Relaxed structures: Zr(0001) on Ta2C(01−12) (anti-CdI2 structure)

The metal film is strained to fit the substrate, and the learned potential PET-MAD placed it. DFT then relaxed the substrate's upper half and the film's two nearest planes, with the rest of the film rigid.

The strained film alone (48 Zr atoms), relaxed in r2SCAN+rVV10:
48
Lattice="-6.2056 7.2948 0 -9.3085 -7.2948 0 0 0 28.3771" pbc="T T F"
Zr -7.1 4.771 14.974
Zr -12.009 0.807 15.071
Zr -8.747 1.619 15.132
Zr -8.908 -6.805 15.17
Zr -4.653 -3.495 15.175
Zr -13.185 -2.171 15.168
Zr -9.514 -3.369 15.28
Zr -2.355 1.961 15.331
Zr -3.554 -0.783 15.354
Zr -5.654 2.017 15.365
Zr -6.91 -1.12 15.47
Zr -10.194 -0.675 16.878
Zr -6.977 -4.43 16.983
Zr -8.563 3.78 17.295
Zr -1.375 -0.746 17.423
Zr -11.721 -3.137 17.539
Zr -9.694 -5.296 17.648
Zr -13.416 -0.294 17.572
Zr -10.637 1.9 17.63
Zr -5.55 4.05 17.557
Zr -5.035 -1.875 17.707
Zr -7.325 0.862 17.687
Zr -3.892 1.191 17.665
Zr -8.407 -2.327 17.824
Zr -8.099 -4.297 20.216
Zr -4.737 -3.689 20.216
Zr -10.167 -1.865 20.216
Zr -6.806 -1.257 20.216
Zr -3.444 -0.65 20.216
Zr -0.083 -0.042 20.216
Zr -12.236 0.566 20.216
Zr -8.874 1.174 20.216
Zr -5.513 1.782 20.216
Zr -2.152 2.39 20.216
Zr -7.581 4.214 20.216
Zr -4.22 4.822 20.216
Zr -9.65 -5.513 22.785
Zr -6.289 -4.905 22.785
Zr -11.718 -3.081 22.785
Zr -8.357 -2.473 22.785
Zr -4.996 -1.865 22.785
Zr -1.634 -1.257 22.785
Zr -13.787 -0.649 22.785
Zr -10.426 -0.041 22.785
Zr -7.064 0.566 22.785
Zr -3.703 1.174 22.785
Zr -9.133 2.998 22.785
Zr -5.771 3.606 22.785

The substrate's slab alone (25 C and 50 Ta atoms), relaxed in r2SCAN+rVV10:
75
Lattice="-6.2056 7.2948 0 -9.3085 -7.2948 0 0 0 28.3771" pbc="T T F"
Ta -10.859 -1.873 5.5
Ta -7.756 -1.873 5.5
Ta -4.653 -1.872 5.5
Ta -7.756 5.422 5.5
Ta -4.653 5.422 5.5
C -12.41 -3.366 5.597
C -9.307 -3.366 5.597
C -6.204 -3.366 5.597
C -9.307 3.929 5.597
C -6.204 3.929 5.597
Ta -10.858 -4.801 6.101
Ta -7.756 -4.801 6.101
Ta -10.858 2.494 6.101
Ta -7.756 2.494 6.101
Ta -4.653 2.494 6.101
Ta -9.308 -7.133 7.157
Ta -12.411 0.162 7.157
Ta -9.308 0.162 7.157
Ta -6.205 0.162 7.157
Ta -3.102 0.162 7.157
C -13.962 -1.349 7.527
C -10.859 -1.349 7.527
C -7.756 -1.349 7.527
C -4.653 -1.349 7.527
C -7.756 5.945 7.527
Ta -12.411 -2.846 7.847
Ta -9.308 -2.846 7.847
Ta -6.205 -2.846 7.847
Ta -9.308 4.449 7.847
Ta -6.205 4.449 7.847
Ta -10.86 -5.164 8.99
Ta -7.757 -5.164 8.99
Ta -10.86 2.131 8.99
Ta -7.757 2.131 8.99
Ta -4.654 2.131 8.99
C -9.309 -6.671 9.308
C -12.411 0.624 9.308
C -9.309 0.624 9.308
C -6.206 0.624 9.308
C -3.103 0.624 9.308
Ta -13.963 -0.878 9.62
Ta -10.86 -0.878 9.62
Ta -7.757 -0.878 9.62
Ta -4.654 -0.878 9.62
Ta -1.551 -0.878 9.62
Ta -12.411 -3.196 10.766
Ta -9.308 -3.196 10.766
Ta -6.205 -3.196 10.766
Ta -9.308 4.098 10.766
Ta -6.205 4.098 10.766
C -10.86 -4.692 11.085
C -7.757 -4.692 11.085
C -10.86 2.602 11.085
C -7.757 2.602 11.085
C -4.654 2.602 11.085
Ta -9.309 -6.205 11.456
Ta -12.412 1.09 11.456
Ta -9.309 1.09 11.456
Ta -6.206 1.09 11.456
Ta -3.103 1.09 11.456
Ta -13.963 -1.243 12.513
Ta -10.86 -1.243 12.513
Ta -7.757 -1.243 12.513
Ta -4.654 -1.243 12.513
Ta -7.757 6.052 12.513
C -12.411 -2.677 13.014
C -9.309 -2.677 13.014
C -6.206 -2.677 13.014
C -9.309 4.617 13.014
C -6.206 4.617 13.014
Ta -10.86 -4.169 13.111
Ta -7.757 -4.169 13.111
Ta -10.86 3.126 13.111
Ta -7.757 3.126 13.111
Ta -4.654 3.126 13.111

The strained film alone (48 Zr atoms), relaxed in r2SCAN+rVV10:
48
Lattice="-6.2056 7.2948 0 -9.3085 -7.2948 0 0 0 28.3771" pbc="T T F"
Zr -10.577 -4.556 15.504
Zr -7.215 -3.948 15.504
Zr -12.645 -2.125 15.504
Zr -9.284 -1.517 15.504
Zr -5.922 -0.909 15.504
Zr -2.561 -0.301 15.504
Zr -14.714 0.307 15.504
Zr -11.352 0.915 15.504
Zr -7.991 1.523 15.504
Zr -4.629 2.131 15.504
Zr -10.059 3.954 15.504
Zr -6.698 4.562 15.504
Zr -8.702 -5.01 17.874
Zr -10.77 -2.578 17.874
Zr -7.409 -1.97 17.874
Zr -4.048 -1.362 17.874
Zr -12.839 -0.147 17.874
Zr -9.478 0.461 17.874
Zr -6.116 1.069 17.874
Zr -2.755 1.677 17.874
Zr -11.546 2.893 17.874
Zr -8.185 3.501 17.874
Zr -4.823 4.109 17.874
Zr -6.892 6.54 17.874
Zr -10.601 -4.616 20.496
Zr -7.24 -4.008 20.496
Zr -12.67 -2.185 20.496
Zr -9.308 -1.577 20.496
Zr -5.947 -0.969 20.496
Zr -2.586 -0.361 20.496
Zr -14.738 0.247 20.496
Zr -11.377 0.855 20.496
Zr -8.015 1.463 20.496
Zr -4.654 2.071 20.496
Zr -10.084 3.894 20.496
Zr -6.723 4.502 20.496
Zr -8.791 -5.224 23.065
Zr -10.86 -2.793 23.065
Zr -7.498 -2.185 23.065
Zr -4.137 -1.577 23.065
Zr -12.928 -0.361 23.065
Zr -9.567 0.247 23.065
Zr -6.205 0.855 23.065
Zr -2.844 1.463 23.065
Zr -11.635 2.678 23.065
Zr -8.274 3.286 23.065
Zr -4.913 3.894 23.065
Zr -6.981 6.326 23.065
